Relaxed structures from a DFT study of these cases:
- the reaction MoCl5 → MoCl4* + Cl* at a full inhibitor layer of bis(dimethylamino)dimethylsilane (bound by SiMe2(NMe2)2 → SiC6H17N2* + ½ H2; 2.0 per nm²), less one molecule per cell, on bare Mo(110)
- MoCl5 adsorbed on a full inhibitor layer of bis(dimethylamino)dimethylsilane (bound by SiMe2(NMe2)2 → SiC6H17N2* + ½ H2; 2.0 per nm²), less one molecule per cell, on bare Mo(110)
- the reaction MoCl5 → MoCl4* + Cl* at a full inhibitor layer of bis(dimethylamino)dimethylsilane (bound by SiMe2(NMe2)2 → SiC6H17N2* + ½ H2; 2.0 per nm²) on bare Mo(110)
- MoCl5 adsorbed on a full inhibitor layer of bis(dimethylamino)dimethylsilane (bound by SiMe2(NMe2)2 → SiC6H17N2* + ½ H2; 2.0 per nm²) on bare Mo(110)

They can include metastable forms and reference structures, such as a clean host or a free molecule. Learned potentials proposed many of the starting structures, and made any amorphous part.

A slab (C18Cl5H51Mo89N6Si3), relaxed in r2SCAN+rVV10 with the first 44 atoms held:
172
Lattice="12.9631 0 0 -6.1003 11.8623 0 0 0 27.5" pbc="T T F"
Mo 6.482 0 6
Mo 9.15 0.539 6
Mo 11.819 1.078 6
Mo 1.525 1.618 6
Mo 4.194 2.157 6
Mo 6.863 2.696 6
Mo 9.532 3.235 6
Mo -0.762 3.774 6
Mo 1.906 4.314 6
Mo 4.575 4.853 6
Mo 7.244 5.392 6
Mo -3.05 5.931 6
Mo -0.381 6.47 6
Mo 2.288 7.01 6
Mo 4.957 7.549 6
Mo 7.625 8.088 6
Mo -2.669 8.627 6
Mo 0 9.166 6
Mo 2.669 9.706 6
Mo 5.338 10.245 6
Mo -4.957 10.784 6
Mo -2.288 11.323 6
Mo 0 0 8.223
Mo 2.669 0.539 8.223
Mo 5.338 1.078 8.223
Mo 8.007 1.618 8.223
Mo 10.676 2.157 8.223
Mo 0.381 2.696 8.223
Mo 3.05 3.235 8.223
Mo 5.719 3.774 8.223
Mo 8.388 4.314 8.223
Mo -1.906 4.853 8.223
Mo 0.763 5.392 8.223
Mo 3.431 5.931 8.223
Mo 6.1 6.47 8.223
Mo 8.769 7.01 8.223
Mo -1.525 7.549 8.223
Mo 1.144 8.088 8.223
Mo 3.813 8.627 8.223
Mo 6.482 9.166 8.223
Mo -3.813 9.706 8.223
Mo -1.144 10.245 8.223
Mo 1.525 10.784 8.223
Mo 4.194 11.323 8.223
Mo 6.483 0.006 10.447
Mo 1.535 1.615 10.44
Mo 6.847 2.685 10.437
Mo -0.79 3.787 10.413
Mo -0.388 6.476 10.409
Mo 2.271 7.014 10.439
Mo -2.263 11.298 10.435
Mo 9.136 0.539 10.465
Mo 11.792 1.063 10.48
Mo 4.203 2.148 10.462
Mo 9.503 3.229 10.454
Mo 1.911 4.316 10.469
Mo 4.554 4.862 10.493
Mo 7.249 5.407 10.483
Mo -3.044 5.942 10.462
Mo 4.942 7.536 10.484
Mo 7.63 8.077 10.456
Mo -2.684 8.613 10.476
Mo 0.008 9.16 10.454
Mo 2.689 9.729 10.473
Mo 5.353 10.251 10.473
Mo -4.958 10.783 10.455
Mo -1.913 4.848 12.526
Mo 0.78 5.347 12.515
Mo 2.664 0.505 12.603
Mo 5.31 1.15 12.617
Mo 7.959 1.66 12.605
Mo 10.645 2.095 12.623
Mo 0.286 2.699 12.613
Mo 5.662 3.834 12.574
Mo 8.408 4.356 12.552
Mo -1.44 7.456 12.623
Mo 1.173 8.061 12.555
Mo 3.767 8.546 12.582
Mo 6.455 9.164 12.606
Mo -3.71 9.627 12.636
Mo -1.144 10.258 12.577
Mo 1.534 10.757 12.616
Mo -6.002 11.859 12.647
Mo 2.87 3.171 12.74
Mo 6.145 6.533 12.65
Mo 3.553 5.976 12.826
Mo 8.757 7.033 12.762
Mo 4.096 11.345 12.815
H 8.465 2.633 14.408
Mo 1.449 1.47 14.526
H 5.479 4.29 14.547
Cl 2.115 4.876 14.517
C 5.087 5.373 14.535
Cl 5.886 10.714 14.517
C -2.529 9.869 14.588
H 1.688 10.711 14.647
H 6.048 5.96 14.671
H -1.458 10.204 14.692
C 2.824 10.82 14.667
H 7.291 1.248 14.766
Cl 3.983 1.314 14.802
Cl -0.93 2.36 14.849
H 3.116 9.792 14.942
H -1.969 5.342 14.986
N -1.18 7.317 14.998
H 0.937 7.459 14.985
N 8.871 7.389 15.146
H -3.057 10.662 15.13
C 7.913 2.037 15.231
H 9.129 5.275 15.243
H 4.178 7.815 15.245
H -0.237 5.454 15.294
H 6.853 8.002 15.283
H 0.102 9.004 15.285
H 8.011 9.332 15.44
C -1.196 5.926 15.495
C 0.076 7.935 15.487
Si -2.584 8.288 15.518
H 7.211 2.764 15.64
C 7.817 8.291 15.7
H 7.589 5.892 15.831
C 8.658 6.082 15.805
H 0.154 11.51 15.883
N 8.831 1.518 16.176
H 5.15 8.933 16.217
C 4.442 8.102 16.271
H 9.823 3.352 16.415
Si 2.947 11.665 16.359
Si 4.709 5.366 16.466
H -1.385 5.883 16.578
H 0.207 7.773 16.564
Cl 1.328 0.383 16.688
H 1.915 3.278 16.779
H 9.023 6.075 16.841
H 7.771 8.2 16.791
H 3.529 8.486 16.758
H 11.455 0.09 16.928
C 9.411 2.538 17.027
H 5.729 3.158 16.958
H 6.969 4.403 17.049
H 1.252 5.594 17.043
N 5.015 6.981 16.973
C 0.296 11.404 16.963
H 3.574 2.798 17.145
N 3.229 4.879 17.212
C 5.925 4.187 17.266
H -0.453 10.687 17.315
N 1.638 10.947 17.277
H 6.153 0.515 17.423
C 2.795 3.514 17.4
H 2.474 6.837 17.353
C -2.521 8.512 17.379
C 4.491 11.462 17.378
H 10.233 2.133 17.613
C 2.187 5.811 17.578
H 4.756 10.422 17.555
H 8.672 2.973 17.714
H -1.517 8.8 17.697
H -3.19 9.327 17.667
H -2.802 7.625 17.952
H 5.788 4.217 18.35
H 10.424 0.055 18.358
H 2.497 3.337 18.441
C 5.272 7.292 18.365
H 5.95 8.152 18.441
H 1.968 5.744 18.653
C 1.761 10.592 18.677
H 5.741 6.45 18.874
H 4.351 7.552 18.912
H 1.029 9.816 18.933
H 2.752 10.192 18.891
H 1.582 11.441 19.358

A slab (C12Cl5H34Mo89N4Si2, net moment 0.6 μB), relaxed in r2SCAN+rVV10 with the first 44 atoms held:
146
Lattice="12.9631 0 0 -6.1003 11.8623 0 0 0 25" pbc="T T F"
Mo 6.482 0 6
Mo 9.15 0.539 6
Mo 11.819 1.078 6
Mo 1.525 1.618 6
Mo 4.194 2.157 6
Mo 6.863 2.696 6
Mo 9.532 3.235 6
Mo -0.762 3.774 6
Mo 1.906 4.314 6
Mo 4.575 4.853 6
Mo 7.244 5.392 6
Mo -3.05 5.931 6
Mo -0.381 6.47 6
Mo 2.288 7.01 6
Mo 4.957 7.549 6
Mo 7.625 8.088 6
Mo -2.669 8.627 6
Mo 0 9.166 6
Mo 2.669 9.706 6
Mo 5.338 10.245 6
Mo -4.957 10.784 6
Mo -2.288 11.323 6
Mo 0 0 8.223
Mo 2.669 0.539 8.223
Mo 5.338 1.078 8.223
Mo 8.007 1.618 8.223
Mo 10.676 2.157 8.223
Mo 0.381 2.696 8.223
Mo 3.05 3.235 8.223
Mo 5.719 3.774 8.223
Mo 8.388 4.314 8.223
Mo -1.906 4.853 8.223
Mo 0.763 5.392 8.223
Mo 3.431 5.931 8.223
Mo 6.1 6.47 8.223
Mo 8.769 7.01 8.223
Mo -1.525 7.549 8.223
Mo 1.144 8.088 8.223
Mo 3.813 8.627 8.223
Mo 6.482 9.166 8.223
Mo -3.813 9.706 8.223
Mo -1.144 10.245 8.223
Mo 1.525 10.784 8.223
Mo 4.194 11.323 8.223
Mo 1.526 1.596 10.431
Mo 4.215 2.154 10.447
Mo 6.88 2.694 10.447
Mo 9.536 3.253 10.45
Mo 1.906 4.343 10.45
Mo -0.391 6.461 10.446
Mo 5.357 10.244 10.435
Mo -4.965 10.793 10.427
Mo 9.155 0.558 10.487
Mo 11.807 1.079 10.45
Mo -0.775 3.763 10.472
Mo 4.565 4.861 10.468
Mo 7.259 5.399 10.468
Mo -3.042 5.939 10.476
Mo 2.275 7.018 10.454
Mo 4.929 7.532 10.482
Mo 7.625 8.089 10.47
Mo -2.685 8.62 10.484
Mo -0.006 9.159 10.469
Mo 2.676 9.714 10.459
Mo -2.283 11.308 10.462
Mo 0.377 11.849 10.451
Mo 8.052 1.657 12.55
Mo 0.332 2.677 12.535
Mo 1.129 8.092 12.543
Mo 6.492 9.199 12.545
Mo 2.639 0.543 12.588
Mo 5.349 1.056 12.587
Mo 3.018 3.189 12.57
Mo 5.746 3.793 12.644
Mo 8.442 4.364 12.593
Mo -1.931 4.832 12.601
Mo 0.784 5.327 12.585
Mo 6.131 6.503 12.634
Mo -1.497 7.502 12.649
Mo 3.793 8.664 12.57
Mo -3.754 9.72 12.629
Mo -1.152 10.309 12.639
Mo 1.536 10.739 12.628
Mo 4.158 11.32 12.598
Mo 6.836 11.845 12.587
Mo 10.708 2.087 12.765
Mo 3.426 5.907 12.792
Mo 8.705 7.056 12.764
C 3.179 10.731 14.54
C -2.665 10.06 14.6
H 0.12 1.014 14.682
Cl 5.848 2.405 14.716
H -1.57 10.327 14.706
H 2.056 10.697 14.676
Cl 2.588 2.048 14.802
Mo 4.057 4.115 14.761
H 5.997 11.363 14.819
Cl 1.958 5.453 14.902
Cl 4.921 6.454 14.873
H -2.201 5.517 14.989
N -1.384 7.47 15.042
H 3.51 9.764 14.965
N 11.03 1.331 15.137
H 0.732 7.648 15.087
H 6.631 8.271 15.113
H -3.131 10.898 15.135
C 12.262 0.512 15.232
N 8.649 7.598 15.161
H 7.827 9.574 15.197
H -0.475 5.598 15.381
H -0.124 9.154 15.435
H 8.956 5.526 15.546
C -1.437 6.078 15.54
Si -2.784 8.469 15.527
H -0.7 2.981 15.563
C -0.142 8.076 15.591
C 7.585 8.57 15.554
Si 9.698 0.243 15.747
H 10.538 3.303 15.736
H 0.581 11.604 15.742
H 7.322 6.096 15.823
C 11.313 2.564 15.911
C 8.373 6.356 15.934
H 8.594 3.208 16
N 8.251 1.131 16.09
H 12.613 0.401 16.265
C 7.153 0.279 16.573
H -1.674 6.036 16.613
H 7.465 8.59 16.645
C 8.284 2.451 16.724
H -0.043 7.857 16.661
H 6.382 0.902 17.026
H 11.398 2.359 16.987
H 8.585 6.495 17.002
H 7.281 2.725 17.052
H 5.021 10.583 17.145
Cl 4.151 3.972 17.193
C 4.263 11.345 17.334
H 1.368 11.407 17.328
C -2.697 8.721 17.384
H 8.946 2.502 17.6
H -1.831 9.343 17.625
H -3.576 9.259 17.745
H 3.448 10.852 17.869
H 10.795 0.223 18.013
H -2.613 7.799 17.963

A slab (C12Cl5H34Mo89N4Si2), relaxed in r2SCAN+rVV10 with the first 44 atoms held:
146
Lattice="12.9631 0 0 -6.1003 11.8623 0 0 0 25" pbc="T T F"
Mo 6.482 0 6
Mo 9.15 0.539 6
Mo 11.819 1.078 6
Mo 1.525 1.618 6
Mo 4.194 2.157 6
Mo 6.863 2.696 6
Mo 9.532 3.235 6
Mo -0.762 3.774 6
Mo 1.906 4.314 6
Mo 4.575 4.853 6
Mo 7.244 5.392 6
Mo -3.05 5.931 6
Mo -0.381 6.47 6
Mo 2.288 7.01 6
Mo 4.957 7.549 6
Mo 7.625 8.088 6
Mo -2.669 8.627 6
Mo 0 9.166 6
Mo 2.669 9.706 6
Mo 5.338 10.245 6
Mo -4.957 10.784 6
Mo -2.288 11.323 6
Mo 0 0 8.223
Mo 2.669 0.539 8.223
Mo 5.338 1.078 8.223
Mo 8.007 1.618 8.223
Mo 10.676 2.157 8.223
Mo 0.381 2.696 8.223
Mo 3.05 3.235 8.223
Mo 5.719 3.774 8.223
Mo 8.388 4.314 8.223
Mo -1.906 4.853 8.223
Mo 0.763 5.392 8.223
Mo 3.431 5.931 8.223
Mo 6.1 6.47 8.223
Mo 8.769 7.01 8.223
Mo -1.525 7.549 8.223
Mo 1.144 8.088 8.223
Mo 3.813 8.627 8.223
Mo 6.482 9.166 8.223
Mo -3.813 9.706 8.223
Mo -1.144 10.245 8.223
Mo 1.525 10.784 8.223
Mo 4.194 11.323 8.223
Mo -0.388 6.463 10.434
Mo 2.276 7.04 10.429
Mo 5.343 10.231 10.441
Mo -4.978 10.779 10.414
Mo 6.495 0.012 10.465
Mo 9.155 0.554 10.488
Mo 11.817 1.077 10.453
Mo 1.534 1.619 10.458
Mo 4.227 2.159 10.471
Mo 6.864 2.695 10.451
Mo 9.516 3.218 10.49
Mo -0.779 3.753 10.472
Mo 1.914 4.338 10.452
Mo 4.573 4.847 10.474
Mo 7.255 5.4 10.476
Mo -3.036 5.935 10.472
Mo 4.945 7.563 10.451
Mo 7.638 8.094 10.454
Mo -2.682 8.618 10.478
Mo -0.003 9.16 10.463
Mo 2.674 9.727 10.453
Mo -2.284 11.309 10.465
Mo 2.59 0.475 12.537
Mo 1.121 8.084 12.532
Mo 5.339 1.146 12.619
Mo 0.339 2.659 12.585
Mo 8.434 4.314 12.577
Mo -1.938 4.823 12.583
Mo 0.785 5.351 12.554
Mo 3.382 6.02 12.598
Mo 6.199 6.519 12.569
Mo 6.516 9.17 12.559
Mo -1.144 10.283 12.601
Mo 1.533 10.732 12.612
Mo 4.174 11.312 12.591
Mo 6.873 11.83 12.577
Mo 7.956 1.639 12.707
Mo 3.099 3.228 12.716
Mo 5.666 3.832 12.707
Mo 8.794 7.062 12.745
Mo -1.484 7.475 12.652
Mo 3.842 8.636 12.651
Mo -3.742 9.684 12.655
Mo 10.742 2.08 12.76
C 3.205 10.783 14.545
Cl 3.622 1.42 14.568
Mo 3.981 4.659 14.63
C -2.599 9.999 14.598
Cl 1.424 3.95 14.661
Cl 6.338 5.243 14.719
H -1.514 10.314 14.683
H 2.105 10.552 14.663
Cl 3.577 7.199 14.918
H 0.041 1.052 15.004
H -2.197 5.506 15.014
N -1.295 7.418 15.029
H 0.816 7.405 15.02
H 5.869 11.458 14.952
N 10.923 1.455 15.139
H 7.765 9.421 15.129
H 3.668 9.932 15.064
H -3.094 10.82 15.128
N 7.984 1.432 15.21
H 8.578 3.459 15.254
H -0.437 5.519 15.254
H 0.1 9.013 15.275
C 12.097 0.585 15.416
N 8.785 7.563 15.384
H 0.587 11.597 15.393
Si 9.457 0.48 15.53
C -1.366 6.025 15.506
C 0 7.954 15.513
H 6.718 8.029 15.45
H 5.924 1.306 15.608
Si -2.646 8.456 15.579
H -0.819 3.051 15.748
H 10.428 3.442 15.7
C 7.672 8.496 15.709
C 6.822 0.729 15.819
H 8.981 5.492 15.847
C 7.99 2.764 15.853
H 6.968 3.131 15.902
C 11.143 2.671 15.959
C 8.668 6.415 16.325
H 12.251 0.45 16.494
H -1.502 5.968 16.596
H 7.631 6.296 16.628
H 0.114 7.804 16.594
H 7.66 8.744 16.78
H 6.934 0.66 16.907
H 8.382 2.726 16.879
H 11.077 2.449 17.032
Cl 3.98 4.057 16.967
H 9.258 6.566 17.235
C 9.542 0.096 17.367
C -2.384 8.804 17.408
H -1.599 9.556 17.519
H 2.654 11.249 17.63
H 4.389 11.473 17.613
H -3.287 9.224 17.858
H 9.437 0.964 18.022
H -2.092 7.937 18.005

A slab (C12Cl5H34Mo89N4Si2, net moment 0.7 μB), relaxed in r2SCAN+rVV10 with the first 44 atoms held:
146
Lattice="12.9631 0 0 -6.1003 11.8623 0 0 0 25" pbc="T T F"
Mo 6.482 0 6
Mo 9.15 0.539 6
Mo 11.819 1.078 6
Mo 1.525 1.618 6
Mo 4.194 2.157 6
Mo 6.863 2.696 6
Mo 9.532 3.235 6
Mo -0.762 3.774 6
Mo 1.906 4.314 6
Mo 4.575 4.853 6
Mo 7.244 5.392 6
Mo -3.05 5.931 6
Mo -0.381 6.47 6
Mo 2.288 7.01 6
Mo 4.957 7.549 6
Mo 7.625 8.088 6
Mo -2.669 8.627 6
Mo 0 9.166 6
Mo 2.669 9.706 6
Mo 5.338 10.245 6
Mo -4.957 10.784 6
Mo -2.288 11.323 6
Mo 0 0 8.223
Mo 2.669 0.539 8.223
Mo 5.338 1.078 8.223
Mo 8.007 1.618 8.223
Mo 10.676 2.157 8.223
Mo 0.381 2.696 8.223
Mo 3.05 3.235 8.223
Mo 5.719 3.774 8.223
Mo 8.388 4.314 8.223
Mo -1.906 4.853 8.223
Mo 0.763 5.392 8.223
Mo 3.431 5.931 8.223
Mo 6.1 6.47 8.223
Mo 8.769 7.01 8.223
Mo -1.525 7.549 8.223
Mo 1.144 8.088 8.223
Mo 3.813 8.627 8.223
Mo 6.482 9.166 8.223
Mo -3.813 9.706 8.223
Mo -1.144 10.245 8.223
Mo 1.525 10.784 8.223
Mo 4.194 11.323 8.223
Mo 11.824 1.088 10.442
Mo 1.523 1.601 10.443
Mo 6.872 2.697 10.445
Mo 9.544 3.254 10.447
Mo -0.392 6.46 10.446
Mo 5.348 10.236 10.437
Mo -4.964 10.789 10.423
Mo 0.376 11.845 10.442
Mo 9.16 0.558 10.469
Mo 4.215 2.147 10.451
Mo -0.775 3.756 10.477
Mo 1.902 4.339 10.453
Mo 4.569 4.857 10.48
Mo 7.257 5.392 10.48
Mo -3.042 5.941 10.469
Mo 2.282 7.022 10.457
Mo 4.936 7.528 10.484
Mo 7.623 8.088 10.472
Mo -2.684 8.617 10.482
Mo -0.007 9.159 10.47
Mo 2.673 9.71 10.455
Mo -2.282 11.308 10.461
Mo 8.032 1.649 12.492
Mo 1.124 8.098 12.542
Mo 2.62 0.535 12.597
Mo 5.336 1.065 12.61
Mo 0.311 2.623 12.617
Mo 3.016 3.203 12.551
Mo 8.43 4.365 12.58
Mo -1.927 4.825 12.593
Mo 0.771 5.329 12.571
Mo 6.123 6.51 12.637
Mo -1.498 7.504 12.647
Mo 3.771 8.701 12.602
Mo 6.497 9.204 12.557
Mo -3.766 9.718 12.629
Mo -1.154 10.317 12.635
Mo 1.529 10.753 12.619
Mo 4.207 11.341 12.566
Mo 6.846 11.823 12.562
Mo 5.729 3.765 12.673
Mo 10.699 2.113 12.79
Mo 3.427 5.932 12.785
Mo 8.719 7.047 12.767
C 3.251 10.606 14.437
C -2.674 10.066 14.595
H 2.139 10.688 14.638
Cl 2.273 2.131 14.704
H -1.586 10.355 14.702
Cl 5.688 2.338 14.829
Mo 3.951 4.105 14.77
H 3.503 9.589 14.832
Cl 1.939 5.533 14.866
Cl 4.963 6.37 14.899
H 8.138 1.736 15.017
H -2.139 5.538 15.007
N -1.351 7.5 15.042
N 10.253 1.642 15.12
H 8.955 3.314 15.126
H 0.762 7.733 15.075
H 6.658 8.198 15.128
H -3.156 10.896 15.128
N 8.687 7.561 15.15
H 7.831 9.519 15.184
H 6.462 11.337 15.324
H -0.424 5.643 15.424
H -0.131 9.213 15.432
C 8.971 2.28 15.481
Si -2.769 8.473 15.522
H -0.663 1.946 15.62
H -1.655 3.405 15.608
H 9.035 5.499 15.553
C -1.392 6.116 15.562
C -0.122 8.135 15.583
C 7.614 8.514 15.552
Si 4.047 11.748 15.699
H 7.387 6.042 15.82
C 11.32 2.347 15.875
C 8.434 6.32 15.931
H 1.221 11.49 16.145
C 5.766 11.209 16.16
H 5.726 10.145 16.404
H 8.797 2.265 16.565
H -1.643 6.087 16.632
H 7.512 8.544 16.644
H -0.009 7.916 16.652
H 11.158 2.26 16.959
H 8.642 6.473 16.997
H 6.178 11.739 17.019
C 1.632 11.65 17.143
N 3.084 11.701 17.133
Cl 3.856 3.954 17.193
C -2.695 8.73 17.378
H 7.297 0.723 17.522
H -1.829 9.349 17.62
H -3.573 9.273 17.733
H 1.279 10.836 17.79
H -2.616 7.809 17.961
H 10.778 0.136 18.481
C 9.69 0.157 18.456
H 9.358 1.15 18.794
H 3.225 11.289 19.189

A slab (C12H34Mo88N4Si2), relaxed in r2SCAN+rVV10 with the first 44 atoms held:
140
Lattice="12.9631 0 0 -6.1003 11.8623 0 0 0 25" pbc="T T F"
Mo 6.482 0 6
Mo 9.15 0.539 6
Mo 11.819 1.078 6
Mo 1.525 1.618 6
Mo 4.194 2.157 6
Mo 6.863 2.696 6
Mo 9.532 3.235 6
Mo -0.762 3.774 6
Mo 1.906 4.314 6
Mo 4.575 4.853 6
Mo 7.244 5.392 6
Mo -3.05 5.931 6
Mo -0.381 6.47 6
Mo 2.288 7.01 6
Mo 4.957 7.549 6
Mo 7.625 8.088 6
Mo -2.669 8.627 6
Mo 0 9.166 6
Mo 2.669 9.706 6
Mo 5.338 10.245 6
Mo -4.957 10.784 6
Mo -2.288 11.323 6
Mo 0 0 8.223
Mo 2.669 0.539 8.223
Mo 5.338 1.078 8.223
Mo 8.007 1.618 8.223
Mo 10.676 2.157 8.223
Mo 0.381 2.696 8.223
Mo 3.05 3.235 8.223
Mo 5.719 3.774 8.223
Mo 8.388 4.314 8.223
Mo -1.906 4.853 8.223
Mo 0.763 5.392 8.223
Mo 3.431 5.931 8.223
Mo 6.1 6.47 8.223
Mo 8.769 7.01 8.223
Mo -1.525 7.549 8.223
Mo 1.144 8.088 8.223
Mo 3.813 8.627 8.223
Mo 6.482 9.166 8.223
Mo -3.813 9.706 8.223
Mo -1.144 10.245 8.223
Mo 1.525 10.784 8.223
Mo 4.194 11.323 8.223
Mo -0.384 6.463 10.443
Mo -4.972 10.794 10.431
Mo 0.368 11.856 10.444
Mo 9.156 0.553 10.463
Mo 11.824 1.086 10.453
Mo 1.533 1.618 10.466
Mo 4.197 2.161 10.455
Mo 6.863 2.698 10.453
Mo 9.535 3.238 10.461
Mo -0.781 3.752 10.471
Mo 1.902 4.315 10.464
Mo 4.575 4.854 10.464
Mo 7.262 5.404 10.469
Mo -3.04 5.937 10.466
Mo 2.292 7.016 10.462
Mo 4.952 7.541 10.459
Mo 7.633 8.099 10.474
Mo -2.68 8.62 10.477
Mo -0.006 9.161 10.466
Mo 2.664 9.706 10.457
Mo 5.341 10.231 10.456
Mo -2.286 11.312 10.468
Mo 4.212 11.338 12.55
Mo 2.673 0.578 12.573
Mo 5.33 1.107 12.592
Mo 7.966 1.64 12.553
Mo 0.363 2.667 12.595
Mo 3.059 3.239 12.617
Mo 5.691 3.799 12.591
Mo 8.388 4.353 12.58
Mo -1.928 4.791 12.584
Mo 0.803 5.347 12.56
Mo 3.43 5.949 12.615
Mo 6.068 6.475 12.584
Mo -1.479 7.489 12.64
Mo 1.137 8.049 12.577
Mo 3.77 8.654 12.646
Mo 6.506 9.179 12.556
Mo -3.759 9.703 12.636
Mo -1.153 10.301 12.642
Mo 1.52 10.749 12.625
Mo -6.086 11.858 12.582
Mo 8.745 7.023 12.733
Mo 10.671 2.105 12.781
C 3.277 10.521 14.404
C -2.676 9.939 14.628
H 2.165 10.596 14.619
H -1.594 10.239 14.742
H 3.536 9.493 14.78
H 7.977 1.408 14.858
H -2.047 5.397 14.923
N -1.309 7.379 15.019
N 10.097 1.552 15.118
H 8.617 3.068 15.088
N 8.695 7.399 15.125
H 0.796 7.519 15.095
H 7.707 9.289 15.101
H -0.307 5.538 15.249
H 6.631 7.88 15.165
H -3.183 10.746 15.173
H 6.529 11.441 15.224
C 8.727 2.026 15.395
H -0.038 9.065 15.357
H 9.143 5.355 15.523
C -1.287 5.975 15.465
Si -2.759 8.318 15.502
C 7.579 8.292 15.533
H 7.448 5.793 15.649
C -0.078 7.998 15.568
H -0.907 2.111 15.709
H 10.87 3.418 15.711
Si 4.081 11.657 15.66
C 11.022 2.363 15.945
C 8.465 6.133 15.861
C 5.852 11.254 16.064
H 5.901 10.189 16.302
H 1.311 11.183 16.254
H 8.473 1.937 16.46
H -1.482 5.881 16.545
H 7.522 8.374 16.628
H -0.002 7.829 16.65
H 8.571 6.278 16.945
H 6.236 11.81 16.922
H 10.834 2.213 17.018
N 3.201 11.505 17.149
C 1.77 11.282 17.238
C -2.686 8.51 17.372
H -1.827 9.131 17.636
H 7.367 0.255 17.746
H -3.572 9.026 17.748
H 1.55 10.369 17.81
H -2.595 7.567 17.917
H 10.931 0.034 18.429
C 3.751 11.766 18.465
H 9.414 0.809 18.914
H 3.537 10.931 19.145

A slab (C12H34Mo88N4Si2), relaxed in r2SCAN+rVV10 with the first 44 atoms held:
140
Lattice="12.9631 0 0 -6.1003 11.8623 0 0 0 25" pbc="T T F"
Mo 6.482 0 6
Mo 9.15 0.539 6
Mo 11.819 1.078 6
Mo 1.525 1.618 6
Mo 4.194 2.157 6
Mo 6.863 2.696 6
Mo 9.532 3.235 6
Mo -0.762 3.774 6
Mo 1.906 4.314 6
Mo 4.575 4.853 6
Mo 7.244 5.392 6
Mo -3.05 5.931 6
Mo -0.381 6.47 6
Mo 2.288 7.01 6
Mo 4.957 7.549 6
Mo 7.625 8.088 6
Mo -2.669 8.627 6
Mo 0 9.166 6
Mo 2.669 9.706 6
Mo 5.338 10.245 6
Mo -4.957 10.784 6
Mo -2.288 11.323 6
Mo 0 0 8.223
Mo 2.669 0.539 8.223
Mo 5.338 1.078 8.223
Mo 8.007 1.618 8.223
Mo 10.676 2.157 8.223
Mo 0.381 2.696 8.223
Mo 3.05 3.235 8.223
Mo 5.719 3.774 8.223
Mo 8.388 4.314 8.223
Mo -1.906 4.853 8.223
Mo 0.763 5.392 8.223
Mo 3.431 5.931 8.223
Mo 6.1 6.47 8.223
Mo 8.769 7.01 8.223
Mo -1.525 7.549 8.223
Mo 1.144 8.088 8.223
Mo 3.813 8.627 8.223
Mo 6.482 9.166 8.223
Mo -3.813 9.706 8.223
Mo -1.144 10.245 8.223
Mo 1.525 10.784 8.223
Mo 4.194 11.323 8.223
Mo 4.199 2.158 10.449
Mo 6.866 2.701 10.444
Mo -0.384 6.465 10.445
Mo 2.282 7.01 10.449
Mo 5.355 10.235 10.44
Mo -4.974 10.793 10.44
Mo 6.484 0.006 10.457
Mo 9.161 0.546 10.478
Mo 11.81 1.074 10.473
Mo 1.534 1.617 10.46
Mo 9.521 3.228 10.473
Mo -0.783 3.758 10.467
Mo 1.904 4.314 10.46
Mo 4.577 4.853 10.46
Mo 7.264 5.407 10.467
Mo -3.04 5.938 10.472
Mo 4.947 7.549 10.46
Mo 7.634 8.093 10.472
Mo -2.679 8.619 10.478
Mo -0.003 9.161 10.457
Mo 2.665 9.716 10.458
Mo -2.285 11.313 10.458
Mo 2.672 0.575 12.571
Mo 5.322 1.108 12.578
Mo 7.968 1.657 12.648
Mo 0.398 2.704 12.58
Mo 3.053 3.237 12.616
Mo 5.68 3.808 12.564
Mo 8.403 4.35 12.589
Mo -1.921 4.817 12.589
Mo 0.8 5.359 12.563
Mo 3.429 5.93 12.616
Mo 6.083 6.462 12.579
Mo -1.489 7.51 12.648
Mo 1.158 8.06 12.579
Mo 3.808 8.591 12.571
Mo 6.485 9.17 12.572
Mo -3.762 9.712 12.616
Mo -1.155 10.305 12.625
Mo 1.535 10.724 12.626
Mo 4.141 11.316 12.617
Mo 6.859 11.858 12.571
Mo 10.716 2.119 12.744
Mo 8.729 7.049 12.744
C -2.685 10.05 14.602
C 3.065 10.98 14.604
H -1.59 10.313 14.701
H 1.97 10.716 14.703
N 7.857 1.703 15.043
H 8.641 3.661 14.958
H -2.162 5.505 14.96
N -1.378 7.464 15.044
H 7.662 9.49 14.972
H 5.681 11.54 14.971
H -0.086 1.077 15.108
H 6.565 8.091 15.105
H 3.54 10.145 15.138
H -3.16 10.884 15.136
H 5.751 1.615 15.152
N 10.821 1.583 15.151
H 0.728 7.552 15.151
N 8.621 7.584 15.15
H 6.899 3.559 15.276
H -0.421 5.608 15.28
H 6.546 0.048 15.373
H -0.067 9.119 15.373
C 11.931 0.645 15.467
Si 9.284 0.716 15.508
C 7.868 3.102 15.5
C -1.39 6.065 15.502
Si -2.805 8.451 15.508
C 7.51 8.522 15.466
C 6.618 1.109 15.605
C -0.139 8.058 15.605
H -0.882 3.179 15.661
H 7.36 5.989 15.66
H 10.365 3.562 15.769
H 9.075 5.604 15.766
C 11.103 2.79 15.957
C 8.339 6.376 15.955
H 12.018 0.483 16.551
H 8.053 3.185 16.583
H -1.577 5.983 16.585
H 7.422 8.682 16.55
H 6.568 1.26 16.691
H -0.089 7.907 16.691
H 11.123 2.556 17.03
H 8.32 6.61 17.029
C 9.21 0.506 17.378
C -2.733 8.664 17.377
H -1.887 9.301 17.643
H 2.266 11.728 17.644
H -3.632 9.162 17.747
H 10.11 0.011 17.75
H 9.1 1.445 17.925
H -2.626 7.725 17.927
